Relaxed surfaces of WAlO4 (C2/m)

Miller indices refer to the conventional cell with roughly a = 9.1 Å, b = 5.7 Å, c = 4.5 Å, beta = 92.3°. A slab's termination, or an adsorbate's site, needn't be the most stable one. Unless it was free, the lattice is the bulk crystal's, which may come from another functional.

A (20-1) slab (8 Al, 32 O and 8 W atoms), relaxed in r2SCAN:
48
Lattice="5.7057 0 0 -2.8528 6.2958 0 0 0 27.5379" pbc="T T F"
O 3.661 3.439 7.267
O 0.809 2.963 7.47
O 2.276 1.116 8.644
O 5.047 1.116 8.644
W -0.733 3.054 8.634
W 2.351 3.054 8.634
O -0.618 5.043 8.715
O 2.235 5.043 8.716
Al -2.044 6.23 8.865
Al 0.809 6.174 9.039
O 0.809 3.139 10.012
O 3.662 3.127 10.145
O 0.809 0.028 10.658
O 0.809 6.284 10.844
Al 0.809 3.182 11.865
O -0.602 1.901 12.047
O 2.22 1.901 12.047
O -0.642 4.405 12.036
O 2.259 4.405 12.036
Al 3.662 3.127 12.064
W 2.111 0.005 12.151
W 5.213 0.005 12.151
O 3.662 0.017 13.442
O -2.044 6.282 13.633
O 0.809 3.174 13.806
O 3.662 3.144 13.996
W -0.493 3.155 15.287
W 2.111 3.155 15.287
Al 3.662 0.034 15.374
O 2.22 1.259 15.392
O 5.104 1.259 15.392
O -0.594 5.052 15.402
O 2.211 5.052 15.402
Al -2.044 6.274 15.572
O 3.662 3.172 16.594
O 0.809 3.133 16.78
O 3.662 0.033 17.293
O 0.809 0.021 17.426
Al 3.662 3.283 18.399
Al 0.809 3.226 18.573
O -0.617 4.413 18.722
O 2.235 4.412 18.723
W 2.351 0.106 18.804
W 4.972 0.106 18.804
O -0.659 2.044 18.794
O 2.276 2.044 18.793
O 0.809 0.197 19.968
O 0.809 6.017 20.171

A (20-1) slab (12 Al, 48 O and 12 W atoms), relaxed in r2SCAN with the first 24 atoms held:
72
Lattice="5.7057 0 0 -2.8528 6.2958 0 0 0 34.0941" pbc="T T F"
O 2.853 3.179 13.926
O 0 3.142 14.114
Al 0 0.042 15.302
O 1.449 1.261 15.403
O 4.256 1.261 15.403
W 1.554 3.158 15.408
W 4.152 3.158 15.408
O -1.449 5.054 15.413
O 1.449 5.054 15.413
Al 0 6.273 15.514
O 0 3.173 16.702
O 2.853 3.136 16.89
O 0 0.035 17.204
O 0 6.293 17.392
Al 0 3.194 18.58
W 1.299 0.013 18.686
W 4.407 0.013 18.686
O 1.404 1.91 18.691
O 4.302 1.91 18.691
O -1.449 4.412 18.682
O 1.449 4.412 18.682
Al 2.853 3.128 18.792
O 2.853 0.029 19.98
O 2.853 6.287 20.168
O 2.853 3.439 7.286
O 0 2.966 7.48
O 1.467 1.111 8.614
O 4.239 1.111 8.614
W 1.536 3.048 8.649
W 4.17 3.048 8.649
O -1.425 5.042 8.697
O 1.425 5.042 8.697
Al 2.853 6.224 8.825
Al 0 6.17 8.989
O 0 3.142 10.039
O 2.853 3.124 10.155
O 0 0.022 10.615
O 2.853 0.01 10.799
Al 2.853 3.131 12.034
Al 0 3.175 11.989
W 1.319 0.005 12.099
W 4.386 0.005 12.099
O 1.399 1.909 12.065
O 4.306 1.909 12.065
O -1.436 4.401 12.052
O 1.436 4.401 12.052
O 2.853 0.004 13.399
O 0 0.006 13.545
O 2.853 3.165 20.549
O 0 3.167 20.695
O 1.454 1.262 22.029
O 4.252 1.262 22.029
W 1.534 3.166 21.995
W 4.172 3.166 21.995
O -1.436 5.065 22.042
O 1.436 5.065 22.042
Al 0 0.04 22.06
Al 0 6.292 22.105
O 0 3.161 23.296
O 2.853 3.149 23.479
O 0 0.047 23.939
O 2.853 0.029 24.055
Al 0 3.297 25.105
Al 2.853 3.243 25.269
W 1.317 0.123 25.445
W 4.389 0.123 25.445
O -1.425 4.425 25.397
O 1.425 4.425 25.397
O 1.386 2.06 25.48
O 4.32 2.06 25.48
O 2.853 0.204 26.614
O 2.853 6.028 26.808
